Relaxed structures from a DFT study of N2H4 adsorbed on Mo(110) precovered with 10.7 F per nm²

They can include metastable forms and reference structures, such as a clean host or a free molecule. Learned potentials proposed many of the starting structures, and made any amorphous part.

A slab (F12H4Mo64N2), relaxed in rev-vdW-DF2 with the first 32 atoms held:
82
Lattice="10.9074 0 0 -3.6358 10.2836 0 0 0 22.5" pbc="T T F"
Mo 0 0 6
Mo 2.727 0 6
Mo 5.454 0 6
Mo 8.181 0 6
Mo -0.909 2.571 6
Mo 1.818 2.571 6
Mo 4.545 2.571 6
Mo 7.272 2.571 6
Mo -1.818 5.142 6
Mo 0.909 5.142 6
Mo 3.636 5.142 6
Mo 6.363 5.142 6
Mo -2.727 7.713 6
Mo 0 7.713 6
Mo 2.727 7.713 6
Mo 5.454 7.713 6
Mo 0.909 1.285 8.226
Mo 3.636 1.285 8.226
Mo 6.363 1.285 8.226
Mo 9.089 1.285 8.226
Mo 0 3.856 8.226
Mo 2.727 3.856 8.226
Mo 5.454 3.856 8.226
Mo 8.181 3.856 8.226
Mo -0.909 6.427 8.226
Mo 1.818 6.427 8.226
Mo 4.545 6.427 8.226
Mo 7.272 6.427 8.226
Mo -1.818 8.998 8.226
Mo 0.909 8.998 8.226
Mo 3.636 8.998 8.226
Mo 6.363 8.998 8.226
Mo 2.702 0.013 10.441
Mo 5.463 0.002 10.44
Mo 7.245 2.586 10.432
Mo 9.984 2.567 10.431
Mo 3.636 5.145 10.427
Mo 6.388 5.134 10.446
Mo 0.034 7.702 10.443
Mo 5.452 7.743 10.428
Mo 8.177 7.716 10.437
Mo 1.84 2.577 10.471
Mo 4.531 2.582 10.511
Mo -1.785 5.115 10.526
Mo 0.895 5.137 10.503
Mo 2.742 7.699 10.485
Mo -3.627 10.278 10.509
Mo 4.56 10.269 10.456
Mo 8.996 1.343 12.524
Mo 4.597 6.384 12.537
Mo 7.256 6.486 12.52
Mo 0.851 9.057 12.519
Mo 6.353 1.196 12.579
Mo 0.865 1.357 12.642
Mo 2.718 3.914 12.629
Mo -1.767 8.873 12.609
Mo 3.625 1.096 12.743
Mo 0.022 3.715 12.712
Mo 5.468 3.937 12.68
Mo -0.935 6.585 12.701
Mo 3.652 9.058 12.681
Mo 8.184 3.678 12.761
Mo 1.935 6.374 12.793
Mo 6.349 8.838 12.78
F 10.259 0.754 14.075
F 4.059 3.613 14.246
F 8.481 6.077 14.159
F 2.094 8.539 14.166
F 2.194 1.123 14.274
F 5.144 1.218 14.28
F -1.294 3.76 14.316
F 1.414 3.775 14.318
F 6.775 3.854 14.319
F 0.379 6.257 14.271
F -3.003 8.844 14.283
F 4.94 8.944 14.395
N 4.325 6.324 14.779
N 2.89 6.103 14.87
H 4.556 7.264 15.139
H 2.703 5.159 15.236
H 4.834 5.608 15.313
H 2.454 6.795 15.495

A slab (F12H4Mo64N2), relaxed in rev-vdW-DF2 with the first 32 atoms held:
82
Lattice="10.9074 0 0 -3.6358 10.2836 0 0 0 22.5" pbc="T T F"
Mo 0 0 6
Mo 2.727 0 6
Mo 5.454 0 6
Mo 8.181 0 6
Mo -0.909 2.571 6
Mo 1.818 2.571 6
Mo 4.545 2.571 6
Mo 7.272 2.571 6
Mo -1.818 5.142 6
Mo 0.909 5.142 6
Mo 3.636 5.142 6
Mo 6.363 5.142 6
Mo -2.727 7.713 6
Mo 0 7.713 6
Mo 2.727 7.713 6
Mo 5.454 7.713 6
Mo 0.909 1.285 8.226
Mo 3.636 1.285 8.226
Mo 6.363 1.285 8.226
Mo 9.089 1.285 8.226
Mo 0 3.856 8.226
Mo 2.727 3.856 8.226
Mo 5.454 3.856 8.226
Mo 8.181 3.856 8.226
Mo -0.909 6.427 8.226
Mo 1.818 6.427 8.226
Mo 4.545 6.427 8.226
Mo 7.272 6.427 8.226
Mo -1.818 8.998 8.226
Mo 0.909 8.998 8.226
Mo 3.636 8.998 8.226
Mo 6.363 8.998 8.226
Mo 1.829 2.575 10.447
Mo 7.243 2.597 10.439
Mo 9.989 2.572 10.439
Mo 3.635 5.138 10.439
Mo -2.724 7.724 10.45
Mo 0.018 7.698 10.428
Mo 5.443 7.753 10.435
Mo 4.545 2.588 10.478
Mo -1.782 5.112 10.523
Mo 0.907 5.121 10.508
Mo 6.389 5.143 10.459
Mo 2.739 7.709 10.461
Mo -3.613 10.276 10.518
Mo -0.913 10.279 10.469
Mo 1.832 10.278 10.455
Mo 4.566 10.271 10.46
Mo 8.985 1.352 12.524
Mo 4.558 6.399 12.534
Mo 7.234 6.493 12.517
Mo 3.6 1.213 12.636
Mo 6.365 1.204 12.556
Mo 0.895 1.34 12.611
Mo 0.946 8.958 12.56
Mo 0.065 3.72 12.738
Mo 2.769 3.809 12.677
Mo 5.457 3.936 12.698
Mo 1.86 6.398 12.686
Mo -0.946 6.574 12.68
Mo -1.706 8.874 12.688
Mo 3.642 9.053 12.725
Mo 8.199 3.702 12.762
Mo 6.348 8.846 12.778
F 10.287 0.691 14.022
F 8.479 5.916 14.093
F 2.145 0.671 14.16
F 5.062 1.285 14.2
F 0.312 6.016 14.214
F -1.275 3.606 14.325
F 4.106 3.779 14.336
F 6.785 3.804 14.312
F -3.045 8.689 14.297
F 2.178 8.934 14.328
F 1.481 3.661 14.351
F 4.969 8.953 14.397
N 2.749 6.284 14.795
N 4.2 6.394 14.757
H 4.498 7.289 15.176
H 2.467 5.409 15.259
H 4.615 5.601 15.26
H 2.353 7.09 15.3

A slab (F12H4Mo64N2), relaxed in rev-vdW-DF2 with the first 32 atoms held:
82
Lattice="10.9074 0 0 -3.6358 10.2836 0 0 0 22.5" pbc="T T F"
Mo 0 0 6
Mo 2.727 0 6
Mo 5.454 0 6
Mo 8.181 0 6
Mo -0.909 2.571 6
Mo 1.818 2.571 6
Mo 4.545 2.571 6
Mo 7.272 2.571 6
Mo -1.818 5.142 6
Mo 0.909 5.142 6
Mo 3.636 5.142 6
Mo 6.363 5.142 6
Mo -2.727 7.713 6
Mo 0 7.713 6
Mo 2.727 7.713 6
Mo 5.454 7.713 6
Mo 0.909 1.285 8.226
Mo 3.636 1.285 8.226
Mo 6.363 1.285 8.226
Mo 9.089 1.285 8.226
Mo 0 3.856 8.226
Mo 2.727 3.856 8.226
Mo 5.454 3.856 8.226
Mo 8.181 3.856 8.226
Mo -0.909 6.427 8.226
Mo 1.818 6.427 8.226
Mo 4.545 6.427 8.226
Mo 7.272 6.427 8.226
Mo -1.818 8.998 8.226
Mo 0.909 8.998 8.226
Mo 3.636 8.998 8.226
Mo 6.363 8.998 8.226
Mo 2.743 0 10.405
Mo 7.239 2.585 10.443
Mo 3.62 5.142 10.429
Mo 0.914 5.152 10.438
Mo 5.442 7.743 10.427
Mo 1.839 10.279 10.433
Mo 4.584 10.277 10.447
Mo -0.905 2.591 10.477
Mo 1.813 2.573 10.473
Mo 4.544 2.582 10.48
Mo 6.384 5.135 10.464
Mo 9.086 5.124 10.472
Mo -2.717 7.723 10.485
Mo 0.017 7.705 10.545
Mo 2.723 7.713 10.509
Mo -3.61 10.264 10.485
Mo 8.986 1.363 12.543
Mo 4.598 6.365 12.533
Mo 7.243 6.511 12.531
Mo 1.093 1.183 12.635
Mo 3.694 1.238 12.56
Mo 6.43 1.168 12.585
Mo -0.065 3.869 12.633
Mo 2.685 3.934 12.627
Mo -0.858 6.341 12.633
Mo 0.881 9.022 12.609
Mo 5.425 3.907 12.701
Mo 3.633 9.073 12.687
Mo 8.16 3.705 12.753
Mo 6.348 8.85 12.771
Mo -1.843 9.137 12.768
Mo 1.851 6.269 12.888
F 10.341 0.804 14.031
F 1.242 2.951 14.062
F 8.514 6.117 14.125
F 5.087 1.299 14.207
F 2.218 8.416 14.166
F 3.965 3.681 14.309
F 9.585 3.693 14.319
F 6.753 3.88 14.321
F 7.765 8.717 14.347
F -0.431 8.926 14.277
F 0.38 6.332 14.386
F 4.941 8.989 14.374
N 4.29 6.367 14.776
N 2.882 6.023 14.931
H 4.455 7.332 15.107
H 2.832 5.071 15.312
H 4.874 5.716 15.316
H 2.412 6.675 15.574

A slab (F12H4Mo64N2), relaxed in rev-vdW-DF2 with the first 32 atoms held:
82
Lattice="10.9074 0 0 -3.6358 10.2836 0 0 0 22.5" pbc="T T F"
Mo 0 0 6
Mo 2.727 0 6
Mo 5.454 0 6
Mo 8.181 0 6
Mo -0.909 2.571 6
Mo 1.818 2.571 6
Mo 4.545 2.571 6
Mo 7.272 2.571 6
Mo -1.818 5.142 6
Mo 0.909 5.142 6
Mo 3.636 5.142 6
Mo 6.363 5.142 6
Mo -2.727 7.713 6
Mo 0 7.713 6
Mo 2.727 7.713 6
Mo 5.454 7.713 6
Mo 0.909 1.285 8.226
Mo 3.636 1.285 8.226
Mo 6.363 1.285 8.226
Mo 9.089 1.285 8.226
Mo 0 3.856 8.226
Mo 2.727 3.856 8.226
Mo 5.454 3.856 8.226
Mo 8.181 3.856 8.226
Mo -0.909 6.427 8.226
Mo 1.818 6.427 8.226
Mo 4.545 6.427 8.226
Mo 7.272 6.427 8.226
Mo -1.818 8.998 8.226
Mo 0.909 8.998 8.226
Mo 3.636 8.998 8.226
Mo 6.363 8.998 8.226
Mo -1.798 5.143 10.428
Mo 0.926 5.145 10.433
Mo 3.678 5.138 10.444
Mo 2.715 7.734 10.435
Mo -3.634 10.279 10.397
Mo -0.91 10.281 10.416
Mo 5.462 0.014 10.472
Mo -0.899 2.57 10.496
Mo 1.843 2.56 10.514
Mo 4.511 2.585 10.484
Mo 7.291 2.587 10.468
Mo 6.392 5.129 10.484
Mo -2.719 7.701 10.499
Mo 0.004 7.711 10.494
Mo 5.466 7.727 10.475
Mo 4.563 10.274 10.476
Mo 6.351 1.367 12.487
Mo 4.467 6.501 12.539
Mo 0.969 1.146 12.595
Mo -0.057 3.888 12.629
Mo 1.93 6.308 12.587
Mo -1.877 8.996 12.565
Mo 9.252 1.18 12.652
Mo 5.461 3.743 12.717
Mo 2.718 3.92 12.678
Mo 8.141 3.903 12.697
Mo -0.794 6.316 12.698
Mo 7.437 6.31 12.655
Mo 0.851 9.092 12.67
Mo 6.27 9.062 12.694
Mo 3.619 8.845 12.754
Mo 3.736 1.117 12.865
F 5.801 5.888 14.043
F 7.598 0.766 14.081
F 9.454 2.981 14.1
F 7.609 8.14 14.066
F -0.649 8.228 14.079
F 1.282 3.557 14.192
F 2.144 1.135 14.335
F 6.839 3.489 14.316
F 4.044 3.726 14.306
F 0.737 6.225 14.27
F 5.024 8.659 14.332
F 2.179 8.893 14.305
N 4.639 1.077 15.033
H 5.659 0.974 15.119
H 4.437 2.038 15.344
H 3.078 0.195 15.922
H 0.799 9.544 15.853
N 4.093 0.203 16.062

A slab (F12Mo64), relaxed in rev-vdW-DF2 with the first 32 atoms held:
76
Lattice="10.9074 0 0 -3.6358 10.2836 0 0 0 22.5" pbc="T T F"
Mo 0 0 6
Mo 2.727 0 6
Mo 5.454 0 6
Mo 8.181 0 6
Mo -0.909 2.571 6
Mo 1.818 2.571 6
Mo 4.545 2.571 6
Mo 7.272 2.571 6
Mo -1.818 5.142 6
Mo 0.909 5.142 6
Mo 3.636 5.142 6
Mo 6.363 5.142 6
Mo -2.727 7.713 6
Mo 0 7.713 6
Mo 2.727 7.713 6
Mo 5.454 7.713 6
Mo 0.909 1.285 8.226
Mo 3.636 1.285 8.226
Mo 6.363 1.285 8.226
Mo 9.089 1.285 8.226
Mo 0 3.856 8.226
Mo 2.727 3.856 8.226
Mo 5.454 3.856 8.226
Mo 8.181 3.856 8.226
Mo -0.909 6.427 8.226
Mo 1.818 6.427 8.226
Mo 4.545 6.427 8.226
Mo 7.272 6.427 8.226
Mo -1.818 8.998 8.226
Mo 0.909 8.998 8.226
Mo 3.636 8.998 8.226
Mo 6.363 8.998 8.226
Mo 2.701 0.009 10.443
Mo 5.462 0.007 10.441
Mo 9.988 2.572 10.438
Mo 3.671 5.144 10.421
Mo 6.407 5.133 10.445
Mo -2.73 7.719 10.435
Mo 0.016 7.723 10.43
Mo 5.45 7.733 10.439
Mo 4.565 10.27 10.45
Mo 1.849 2.585 10.493
Mo 7.239 2.592 10.46
Mo -1.772 5.114 10.519
Mo 0.923 5.128 10.504
Mo 2.737 7.713 10.459
Mo -3.62 10.271 10.507
Mo 4.534 2.59 10.557
Mo 8.999 1.322 12.52
Mo 4.601 6.376 12.511
Mo 7.254 6.456 12.514
Mo 0.842 9.021 12.519
Mo 6.374 1.139 12.609
Mo 0.847 1.314 12.622
Mo 1.97 6.339 12.633
Mo -0.962 6.55 12.65
Mo -1.776 8.84 12.648
Mo 3.612 1.074 12.718
Mo 2.742 3.985 12.748
Mo 3.603 9.065 12.698
Mo 0.049 3.679 12.761
Mo 8.206 3.695 12.779
Mo 5.473 3.997 12.751
Mo 6.352 8.806 12.778
F 10.236 0.594 14.036
F 2.064 8.186 14.048
F 8.491 5.811 14.078
F 0.411 5.984 14.096
F 2.169 1.044 14.238
F 5.118 1.224 14.257
F 9.627 3.536 14.343
F 1.451 3.643 14.33
F 4.098 3.622 14.274
F 6.788 3.699 14.318
F -3.009 8.711 14.302
F 4.875 8.677 14.306
